Relaxed structures: Li2O

The amount of Re in Li2O was varied, by putting it in place of one Li atom (3-fold site) in cells of 48, 24 and 12 atoms. In each cell the atoms and the lattice relaxed.

Li2O (Pnma), relaxed in r2SCAN+D3(BJ)-ATM:
{"group": "Pnma", "cell": {"a": 5.026, "b": 3.067, "c": 5.769}, "sites": [["Li", "4c", 0.013, 0.25, 0.8391], ["Li", "4c", 0.1418, 0.25, 0.4208], ["O", "4c", 0.2452, 0.75, 0.6007]]}

Re substituting for Li (3-fold site) in Li2O (Pnma), 3.12% Re, relaxed in r2SCAN:
48
Lattice="-5.1103 0 -5.8754 5.0487 0 -5.8224 5.0795 -6.3031 0.0265" pbc="T T T"
Li -0.072 -0.824 -10.8
Li 2.545 -3.87 -9.602
O 3.792 -5.515 -9.282
Li 0.69 -2.394 -9.26
O 3.794 -2.329 -9.343
Li 5.754 -5.515 -9.198
Li 4.336 -3.925 -8.256
Li -0.743 -0.803 -8.282
O 1.225 -3.984 -8.237
O 1.173 -0.909 -8.194
Li 2.518 -5.515 -7.869
Li 2.602 -2.22 -7.835
Re 7.647 -5.515 -7.496
Li -0.026 -2.357 -6.785
Li 5.054 -2.371 -6.758
Li 5.061 -5.515 -6.716
O -1.372 -3.854 -6.414
Li 1.793 -3.922 -6.365
O 3.749 -3.939 -6.41
O 3.707 -0.874 -6.387
Li -3.286 -0.805 -6.391
O -1.33 -0.788 -6.437
Li 6.778 -3.81 -6.177
Li 1.699 -0.918 -6.204
Li 3.16 -5.515 -5.448
O 6.468 -5.515 -5.447
Li -1.91 -2.315 -5.368
O 1.226 -5.515 -5.305
O 1.21 -2.42 -5.279
Li 3.17 -2.412 -5.341
O 6.289 -2.307 -5.252
Li 8.373 -5.515 -5.231
Li -0.041 -3.903 -4.951
Li -0.237 -0.821 -4.867
Li 4.842 -3.906 -4.84
Li 2.476 -4.052 -3.777
Li 2.576 -0.858 -3.753
Li -2.604 -0.675 -3.804
O 3.926 -5.515 -3.706
Li 5.876 -5.515 -3.492
O 3.825 -2.399 -3.494
Li 0.721 -2.333 -3.411
Li 4.402 -4.003 -2.47
Li -0.678 -0.724 -2.497
O 1.255 -0.744 -2.388
O 1.204 -3.818 -2.345
Li 2.633 -2.507 -1.986
Li 5.179 -5.515 -0.959

Re substituting for Li (3-fold site) in Li2O (Pnma), 3.12% Re, relaxed in PBEsol:
48
Lattice="-5.1272 0 -5.8743 5.0575 0 -5.8145 5.0924 -6.3143 0.0299" pbc="T T T"
Li -0.09 -0.82 -10.791
Li 2.554 -3.872 -9.568
O 3.796 -5.525 -9.266
O 3.811 -2.334 -9.34
Li 5.759 -5.525 -9.173
Li 0.71 -2.388 -9.234
Li -0.746 -0.801 -8.263
O 1.211 -4.003 -8.23
Li 4.346 -3.935 -8.233
O 1.182 -0.895 -8.171
Li 2.502 -5.525 -7.871
Li 2.654 -2.152 -7.814
Re 7.659 -5.525 -7.48
Li -0.027 -2.387 -6.789
Li 5.066 -2.349 -6.759
Li 5.08 -5.525 -6.69
O -1.408 -3.864 -6.429
Li 1.8 -3.921 -6.366
O 3.758 -3.933 -6.397
O 3.684 -0.871 -6.4
Li -3.292 -0.815 -6.396
O -1.335 -0.802 -6.426
Li 6.766 -3.814 -6.162
Li 1.674 -0.921 -6.192
Li 3.18 -5.525 -5.45
O 6.517 -5.525 -5.478
Li -1.942 -2.33 -5.365
O 1.229 -5.525 -5.298
O 1.193 -2.435 -5.269
Li 3.15 -2.405 -5.335
Li 8.396 -5.525 -5.224
O 6.286 -2.3 -5.239
Li -0.055 -3.915 -4.947
Li 4.821 -3.829 -4.817
Li -0.271 -0.907 -4.847
Li 2.462 -4.097 -3.784
Li -2.63 -0.638 -3.814
O 3.918 -5.525 -3.696
Li 2.589 -0.864 -3.724
Li 5.888 -5.525 -3.537
O 3.845 -2.402 -3.496
Li 0.744 -2.347 -3.389
Li 4.414 -4.037 -2.483
Li -0.679 -0.698 -2.513
O 1.246 -0.732 -2.386
O 1.217 -3.841 -2.327
Li 2.689 -2.584 -1.969
Li 5.22 -5.525 -0.983

Re substituting for Li (3-fold site) in Li2O (Pnma), 3.12% Re, relaxed in r2SCAN+D3(BJ)-ATM:
48
Lattice="-5.077 0 -5.8301 5.0218 0 -5.7828 5.0494 -6.2584 0.0237" pbc="T T T"
Li -0.075 -0.823 -10.707
Li 2.519 -3.845 -9.556
O 3.776 -2.317 -9.281
O 3.776 -5.476 -9.222
Li 0.688 -2.381 -9.19
Li 5.727 -5.476 -9.133
O 1.22 -3.952 -8.168
Li 4.307 -3.895 -8.207
Li -0.742 -0.799 -8.231
O 1.165 -0.91 -8.127
Li 2.524 -5.476 -7.797
Li 2.588 -2.231 -7.774
Re 7.606 -5.476 -7.449
Li 5.035 -5.476 -6.685
Li 5.039 -2.355 -6.724
Li -0.011 -2.339 -6.747
O 3.726 -3.915 -6.373
O -1.356 -3.824 -6.368
O -1.323 -0.779 -6.396
Li 1.779 -3.898 -6.309
O 3.694 -0.87 -6.344
Li -3.27 -0.796 -6.332
Li 1.695 -0.915 -6.164
Li 6.744 -3.779 -6.14
Li 3.147 -5.476 -5.407
O 6.429 -5.476 -5.398
O 1.223 -5.476 -5.258
Li 3.165 -2.399 -5.308
Li -1.884 -2.295 -5.331
Li 8.338 -5.476 -5.203
O 1.213 -2.401 -5.23
O 6.262 -2.293 -5.206
Li -0.047 -3.871 -4.901
Li 4.827 -3.894 -4.81
Li -0.223 -0.799 -4.834
Li 2.453 -4.01 -3.76
Li -2.596 -0.683 -3.783
O 3.91 -5.476 -3.679
Li 2.547 -0.849 -3.75
Li 5.846 -5.476 -3.454
O 3.804 -2.377 -3.474
Li 0.715 -2.312 -3.384
Li 4.37 -3.969 -2.456
Li -0.68 -0.725 -2.479
O 1.248 -0.741 -2.362
O 1.192 -3.784 -2.321
Li 2.615 -2.463 -1.968
Li 5.156 -5.476 -0.962

Re substituting for Li (3-fold site) in Li2O (Pnma), 6.25% Re, relaxed in r2SCAN:
24
Lattice="-5.0882 3.194 -0.0628 5.0882 3.194 0.0628 -0.0733 -3.194 -5.9156" pbc="T T T"
O 1.292 0.799 -5.592
Li -1.945 0.799 -5.518
O -3.935 0.799 -5.363
Li 3.142 0.799 -5.276
Li -0.211 -0.856 -4.944
Li -0.211 2.453 -4.944
O -1.178 0.799 -3.77
Li -2.53 2.237 -3.801
Li 2.559 2.554 -3.738
Li 0.758 0.799 -3.58
O 3.838 0.799 -3.493
Li 0.716 3.993 -3.408
Li -0.69 -0.763 -2.491
Li -0.69 2.36 -2.491
O -3.862 2.513 -2.483
O 1.226 2.278 -2.42
Li 2.533 0.799 -2.116
Re -2.499 0.799 -1.749
Li -0.008 0.799 -0.952
Li -0.014 3.993 -0.928
O -1.332 2.419 -0.572
O 3.756 2.372 -0.509
Li -3.341 2.527 -0.456
Li 1.747 2.264 -0.393

Re substituting for Li (3-fold site) in Li2O (Pnma), 6.25% Re, relaxed in PBEsol:
24
Lattice="-5.089 3.1953 -0.0603 5.089 3.1953 0.0603 -0.0705 -3.1953 -5.9049" pbc="T T T"
O 1.305 0.799 -5.63
Li -1.942 0.799 -5.507
O -3.944 0.799 -5.338
Li 3.127 0.799 -5.263
Li -0.226 -0.883 -4.936
Li -0.226 2.48 -4.936
O -1.166 0.799 -3.751
Li -2.536 2.22 -3.784
Li 2.553 2.573 -3.723
Li 0.781 0.799 -3.569
O 3.851 0.799 -3.493
Li 0.725 3.994 -3.39
Li -0.686 -0.753 -2.492
Li -0.686 2.351 -2.492
O 1.243 2.283 -2.388
O -3.845 2.51 -2.449
Li 2.571 0.799 -2.094
Re -2.5 0.799 -1.742
Li -0.007 0.799 -0.958
Li -0.008 3.994 -0.951
O -1.356 2.415 -0.589
O 3.733 2.378 -0.528
Li -3.349 2.536 -0.458
Li 1.74 2.257 -0.397

Re substituting for Li (3-fold site) in Li2O (Pnma), 6.25% Re, relaxed in r2SCAN+D3(BJ)-ATM:
24
Lattice="-5.0626 3.1755 -0.055 5.0626 3.1755 0.055 -0.0645 -3.1755 -5.863" pbc="T T T"
Li -1.918 0.794 -5.47
O 1.295 0.794 -5.529
O -3.896 0.794 -5.293
Li 3.147 0.794 -5.232
Li -0.201 -0.843 -4.893
Li -0.201 2.431 -4.893
Li -2.536 2.215 -3.783
O -1.161 0.794 -3.734
Li 2.526 2.548 -3.728
Li 0.766 0.794 -3.546
O 3.827 0.794 -3.466
Li 0.71 3.969 -3.368
Li -0.693 -0.757 -2.477
Li -0.693 2.345 -2.477
O 1.217 2.26 -2.388
O -3.846 2.503 -2.443
Li 2.538 0.794 -2.089
Re -2.485 0.794 -1.73
Li 0.01 0.794 -0.962
Li -0.009 3.969 -0.931
O -1.322 2.411 -0.569
O 3.74 2.352 -0.514
Li 1.736 2.249 -0.392
Li -3.327 2.514 -0.447

Re substituting for Li (3-fold site) in Li2O (Pnma), 12.5% Re, spin-polarized, relaxed in r2SCAN:
12
Lattice="0 -2.7453 0 -5.4623 0 0.6256 0.763 0 -7.4603" pbc="T T T"
O -3.803 -2.059 -6.28
Li -1.743 -2.059 -6.321
Li 0.311 -0.686 -6.143
O -0.386 -2.059 -4.847
Li -3.794 -2.059 -4.453
Li -1.463 -0.686 -4.15
O -3.149 -0.686 -3.33
Li -4.986 -0.686 -2.863
Re -2.66 -2.059 -1.829
Li -0.494 -2.059 -0.671
O -2.031 -0.686 -0.255
Li -3.997 -0.686 0.133

Re substituting for Li (3-fold site) in Li2O (Pnma), 12.5% Re, spin-polarized, relaxed in PBEsol (doubtful):
12
Lattice="0 -2.7402 0 -5.5012 0 0.6305 0.7818 0 -7.4017" pbc="T T T"
Li -1.755 -2.055 -6.259
O -3.83 -2.055 -6.23
Li 0.311 -0.685 -6.093
O -0.378 -2.055 -4.808
Li -3.812 -2.055 -4.406
Li -1.453 -0.685 -4.07
O -3.162 -0.685 -3.279
Li -4.999 -0.685 -2.801
Re -2.673 -2.055 -1.807
Li -0.473 -2.055 -0.707
O -2.059 -0.685 -0.283
Li -4.032 -0.685 0.117

Re substituting for Li (3-fold site) in Li2O (Pnma), 12.5% Re, spin-polarized, relaxed in r2SCAN+D3(BJ)-ATM:
12
Lattice="0 -2.7366 0 -5.3968 0 0.6092 0.7347 0 -7.432" pbc="T T T"
O -3.757 -2.052 -6.258
Li -1.733 -2.052 -6.303
Li 0.299 -0.684 -6.131
O -0.404 -2.052 -4.835
Li -3.784 -2.052 -4.434
Li -1.479 -0.684 -4.169
O -3.136 -0.684 -3.32
Li -4.966 -0.684 -2.844
Re -2.628 -2.052 -1.83
Li -0.469 -2.052 -0.677
O -1.984 -0.684 -0.261
Li -3.932 -0.684 0.126
